Relaxed structures: P-3m1 CaCd2Sb2(10-11) on F-43m InSb(110)

3 cells of CaCd2Sb2(10-11) on 4 of InSb(110), with [2-1-1-3] along [1-10]; the film is strained by +4.9% and −4.4% in the plane and +0.3% along its normal. The learned potential PET-MAD placed the film on the substrate, for up to three pairs of terminations. DFT then relaxed up to 6 Å on each side of the interface, with the rest of the substrate held and the rest of the film rigid, and the same atoms of each slab alone.

The interface (21 Ca, 42 Cd, 40 In and 82 Sb atoms), relaxed in r2SCAN+rVV10:
185
Lattice="-9.2313 0 0 -4.6157 -13.055 0 0 0 60.48" pbc="T T F"
Sb -9.231 -7.957 7.172
Sb -4.616 -7.957 7.172
Sb -9.231 -1.43 7.172
Sb -4.616 -1.43 7.172
In -11.542 -9.321 7.989
In -6.926 -9.321 7.989
In -6.926 -2.793 7.989
In -2.311 -2.793 7.989
In -9.225 -6.583 9.673
In -4.609 -6.583 9.673
In -9.225 -0.055 9.673
In -4.609 -0.055 9.673
Sb -11.533 -11.472 9.767
Sb -6.917 -11.472 9.767
Sb -6.917 -4.945 9.767
Sb -2.302 -4.945 9.767
In -11.539 -9.791 12.042
In -6.923 -9.791 12.042
Sb -9.231 -8.159 12.042
Sb -4.616 -8.159 12.042
In -6.923 -3.264 12.042
In -2.308 -3.264 12.042
Sb -9.231 -1.632 12.042
Sb -4.616 -1.632 12.042
Sb -11.539 -11.423 14.35
Sb -6.923 -11.423 14.35
In -9.231 -6.528 14.35
In -4.616 -6.528 14.35
Sb -6.923 -4.896 14.35
Sb -2.308 -4.896 14.35
In -4.616 0 14.35
In 0 0 14.35
In -11.539 -9.791 16.657
In -6.923 -9.791 16.657
Sb -9.231 -8.159 16.657
Sb -4.616 -8.159 16.657
In -6.923 -3.264 16.657
In -2.308 -3.264 16.657
Sb -9.231 -1.632 16.657
Sb -4.616 -1.632 16.657
Sb -11.539 -11.423 18.965
Sb -6.923 -11.423 18.965
In -9.231 -6.528 18.965
In -4.616 -6.528 18.965
Sb -6.923 -4.896 18.965
Sb -2.308 -4.896 18.965
In -4.616 0 18.965
In 0 0 18.965
In -11.539 -9.791 21.273
In -6.923 -9.791 21.273
Sb -9.231 -8.159 21.273
Sb -4.616 -8.159 21.273
In -6.923 -3.264 21.273
In -2.308 -3.264 21.273
Sb -9.231 -1.632 21.273
Sb -4.616 -1.632 21.273
Sb -11.539 -11.423 23.581
Sb -6.923 -11.423 23.581
In -9.231 -6.528 23.581
In -4.616 -6.528 23.581
Sb -6.923 -4.896 23.581
Sb -2.308 -4.896 23.581
In -4.616 0 23.581
In 0 0 23.581
Sb -4.697 -1.764 25.701
In -6.855 -9.867 25.941
In -11.539 -9.728 25.863
Sb -9.177 -8.184 25.894
In -7.034 -3.34 25.927
In -2.356 -3.238 25.865
Sb -9.278 -1.623 25.909
Sb -4.627 -8.085 26.007
In -4.546 -12.554 27.762
Sb -11.24 -11.482 28.015
In -4.426 -0.225 27.992
In -9.186 -6.52 28.176
Sb -2.389 -4.916 28.227
In -4.92 -6.36 28.312
Sb -6.964 -11.309 28.378
Sb -7.096 -4.594 28.451
Cd -4.992 -1.801 30.141
Cd -10.755 -10.499 30.573
Sb -2.487 -3.434 30.742
Sb -9.718 -7.881 30.819
Cd -2.762 -6.285 31.18
Ca -6.975 -9.74 31.296
Sb -5.577 -6.768 31.281
Sb -8.59 -12.356 31.429
Ca -8.586 -4.973 31.366
Ca -1.065 -0.653 31.493
Sb -7.36 -2.208 31.685
Sb -4.068 -11.119 31.758
Cd -5.166 -4.016 32.26
Cd -11.142 -12.778 32.705
Cd -3.969 -8.585 32.736
Cd -9.474 -7.851 33.768
Cd -1.82 -3.546 33.819
Cd -8.01 -12.13 34.105
Sb -7.237 -9.478 34.634
Sb -8.827 -5.208 34.591
Sb -1.172 -0.913 34.642
Ca -7.407 -2.392 34.912
Ca -4.311 -11.169 34.977
Ca -5.905 -6.698 35.002
Sb -4.408 -3.953 35.097
Sb -12.061 -8.289 35.257
Sb -10.645 -12.671 35.488
Cd -9.909 -10.015 36.042
Cd -2.216 -5.663 36.042
Cd -3.754 -1.312 36.042
Cd -6.883 -9.482 37.456
Cd -8.422 -5.13 37.456
Cd -0.729 -0.778 37.456
Sb -4.661 -11.187 38.19
Sb -6.199 -6.836 38.19
Sb -7.738 -2.484 38.19
Ca -10.918 -12.773 38.536
Ca -3.226 -8.421 38.536
Ca -4.764 -4.07 38.536
Sb -9.485 -10.006 38.884
Sb -11.023 -5.654 38.884
Sb -3.33 -1.302 38.884
Cd -7.267 -11.709 39.619
Cd -8.805 -7.358 39.619
Cd -1.112 -3.006 39.619
Cd -4.241 -11.176 41.033
Cd -5.779 -6.824 41.033
Cd -7.318 -2.473 41.033
Sb -11.25 -12.882 41.767
Sb -3.557 -8.53 41.767
Sb -5.096 -4.178 41.767
Ca -9.815 -10.116 42.113
Ca -2.122 -5.764 42.113
Ca -3.661 -1.412 42.113
Sb -6.842 -11.7 42.461
Sb -8.381 -7.348 42.461
Sb -9.92 -2.997 42.461
Cd -6.163 -9.052 43.196
Cd -7.702 -4.7 43.196
Cd -9.24 -0.348 43.196
Cd -10.83 -12.87 44.61
Cd -3.137 -8.518 44.61
Cd -4.676 -4.167 44.61
Sb -10.146 -10.224 45.344
Sb -2.454 -5.872 45.344
Sb -3.992 -1.521 45.344
Ca -7.173 -11.81 45.69
Ca -8.711 -7.458 45.69
Ca -10.25 -3.107 45.69
Sb -5.739 -9.042 46.038
Sb -7.277 -4.691 46.038
Sb -8.816 -0.339 46.038
Cd -12.752 -10.746 46.773
Cd -5.059 -6.394 46.773
Cd -6.598 -2.043 46.773
Cd -9.726 -10.213 48.187
Cd -11.265 -5.861 48.187
Cd -3.572 -1.509 48.187
Sb -7.504 -11.918 48.921
Sb -9.043 -7.567 48.921
Sb -1.35 -3.215 48.921
Ca -6.066 -9.096 49.285
Ca -7.605 -4.744 49.285
Ca -9.144 -0.392 49.285
Sb -12.304 -10.653 49.586
Sb -4.611 -6.301 49.586
Sb -6.15 -1.949 49.586
Cd -10.075 -12.374 50.486
Cd -11.613 -8.022 50.486
Cd -3.92 -3.67 50.486
Cd -6.737 -11.692 51.6
Cd -8.276 -7.34 51.6
Cd -9.814 -2.989 51.6
Ca -12.587 -10.749 52.715
Sb -6.353 -9.152 52.717
Ca -4.894 -6.397 52.715
Sb -7.891 -4.801 52.717
Ca -6.433 -2.046 52.715
Sb -0.198 -0.449 52.717
Sb -9.767 -12.341 53.329
Sb -11.306 -7.989 53.329
Sb -3.613 -3.637 53.329
Cd -9.044 -9.671 53.373
Cd -10.582 -5.319 53.373
Cd -2.89 -0.968 53.373

The strained slab of P-3m1 CaCd2Sb2(10-11) alone (21 Ca, 42 Cd and 42 Sb atoms), relaxed in r2SCAN+rVV10:
105
Lattice="-9.2313 0 0 -4.6157 -13.055 0 0 0 35.84" pbc="T T F"
Sb -8.32 -12.237 6.716
Cd -10.582 -10.551 6.733
Sb -9.86 -7.886 6.715
Cd -2.89 -6.198 6.732
Sb -2.165 -3.533 6.714
Cd -4.428 -1.848 6.733
Sb -4.047 -11.081 7.307
Sb -5.585 -6.73 7.307
Sb -7.124 -2.377 7.306
Ca -7.032 -9.48 7.352
Ca -8.572 -5.128 7.351
Ca -0.879 -0.776 7.352
Cd -11.35 -12.896 8.437
Cd -3.653 -8.543 8.435
Cd -5.198 -4.192 8.437
Cd -8.05 -12.237 9.57
Cd -9.589 -7.885 9.569
Cd -1.896 -3.534 9.569
Sb -7.337 -9.599 10.45
Sb -8.875 -5.248 10.45
Sb -1.183 -0.896 10.45
Ca -4.358 -11.152 10.736
Ca -5.895 -6.802 10.736
Ca -7.435 -2.449 10.737
Sb -10.598 -12.69 11.133
Sb -12.137 -8.338 11.133
Sb -4.444 -3.986 11.132
Cd -9.922 -10.027 11.84
Cd -2.23 -5.676 11.84
Cd -3.768 -1.324 11.84
Cd -6.897 -9.494 13.254
Cd -8.435 -5.142 13.254
Cd -0.743 -0.79 13.254
Sb -4.675 -11.2 13.988
Sb -6.213 -6.848 13.988
Sb -7.752 -2.496 13.988
Ca -10.932 -12.785 14.334
Ca -3.24 -8.434 14.334
Ca -4.778 -4.082 14.334
Sb -9.498 -10.018 14.682
Sb -11.037 -5.666 14.682
Sb -3.344 -1.314 14.682
Cd -7.28 -11.722 15.417
Cd -8.819 -7.37 15.417
Cd -1.126 -3.018 15.417
Cd -4.255 -11.188 16.831
Cd -5.793 -6.836 16.831
Cd -7.332 -2.485 16.831
Sb -11.264 -12.894 17.565
Sb -3.571 -8.542 17.565
Sb -5.109 -4.19 17.565
Ca -9.829 -10.128 17.912
Ca -2.136 -5.776 17.912
Ca -3.674 -1.425 17.912
Sb -6.856 -11.712 18.259
Sb -8.395 -7.36 18.259
Sb -9.933 -3.009 18.259
Cd -6.177 -9.064 18.994
Cd -7.715 -4.712 18.994
Cd -9.254 -0.361 18.994
Cd -10.844 -12.882 20.408
Cd -3.151 -8.531 20.408
Cd -4.69 -4.179 20.408
Sb -10.16 -10.236 21.142
Sb -2.467 -5.885 21.142
Sb -4.006 -1.533 21.142
Ca -7.186 -11.822 21.488
Ca -8.725 -7.471 21.488
Ca -10.264 -3.119 21.488
Sb -5.753 -9.055 21.836
Sb -7.291 -4.703 21.836
Sb -8.83 -0.351 21.836
Cd -12.766 -10.758 22.571
Cd -5.073 -6.407 22.571
Cd -6.612 -2.055 22.571
Cd -9.74 -10.225 23.985
Cd -11.279 -5.873 23.985
Cd -3.586 -1.522 23.985
Sb -7.518 -11.931 24.72
Sb -9.056 -7.579 24.72
Sb -1.364 -3.227 24.72
Ca -6.08 -9.108 25.084
Ca -7.619 -4.756 25.084
Ca -9.157 -0.405 25.084
Sb -12.318 -10.665 25.384
Sb -4.625 -6.313 25.384
Sb -6.163 -1.961 25.384
Cd -10.088 -12.386 26.284
Cd -11.627 -8.034 26.284
Cd -3.934 -3.683 26.284
Cd -6.751 -11.704 27.398
Cd -8.289 -7.353 27.398
Cd -9.828 -3.001 27.398
Ca -12.601 -10.761 28.513
Sb -6.366 -9.165 28.515
Ca -4.908 -6.409 28.513
Sb -7.905 -4.813 28.515
Ca -6.446 -2.058 28.513
Sb -0.212 -0.461 28.515
Sb -9.781 -12.353 29.127
Sb -11.319 -8.001 29.127
Sb -3.626 -3.65 29.127
Cd -9.057 -9.683 29.171
Cd -10.596 -5.332 29.171
Cd -2.903 -0.98 29.171
